Relaxed crystal structures

TaS2I2 (P-1), relaxed in r2SCAN+rVV10:
{"group": "P-1", "cell": {"a": 7.118, "b": 6.813, "c": 7.891, "alpha": 64.35, "beta": 66.51, "gamma": 58.67}, "sites": [["Ta", "2i", 0.12, 0.2574, 0.0011], ["S", "2i", 0.0526, 0.6028, 0.7053], ["S", "2i", 0.2255, 0.4554, 0.1252], ["I", "2i", 0.1852, 0.9841, 0.7607], ["I", "2i", 0.4191, 0.8116, 0.2381]]}

TaTe2Cl2 (P-1), relaxed in r2SCAN+rVV10:
{"group": "P-1", "cell": {"a": 6.36, "b": 6.8, "c": 7.749, "alpha": 65.93, "beta": 71.93, "gamma": 62.13}, "sites": [["Ta", "2i", 0.1283, 0.2429, -0.0002], ["Te", "2i", 0.1058, 0.6302, 0.6622], ["Te", "2i", 0.2993, 0.4371, 0.1634], ["Cl", "2i", 0.1362, 1.0076, 0.8038], ["Cl", "2i", 0.4329, 0.8585, 0.1973]]}

NbS2I2 (P-1), relaxed in r2SCAN+rVV10:
{"group": "P-1", "cell": {"a": 7.131, "b": 6.839, "c": 7.875, "alpha": 64.27, "beta": 66.56, "gamma": 58.73}, "sites": [["Nb", "2i", 0.1204, 0.2566, 0.0012], ["S", "2i", 0.0509, 0.6029, 0.7052], ["S", "2i", 0.2248, 0.4552, 0.1256], ["I", "2i", 0.1871, 0.9823, 0.7593], ["I", "2i", 0.4197, 0.8085, 0.2394]]}
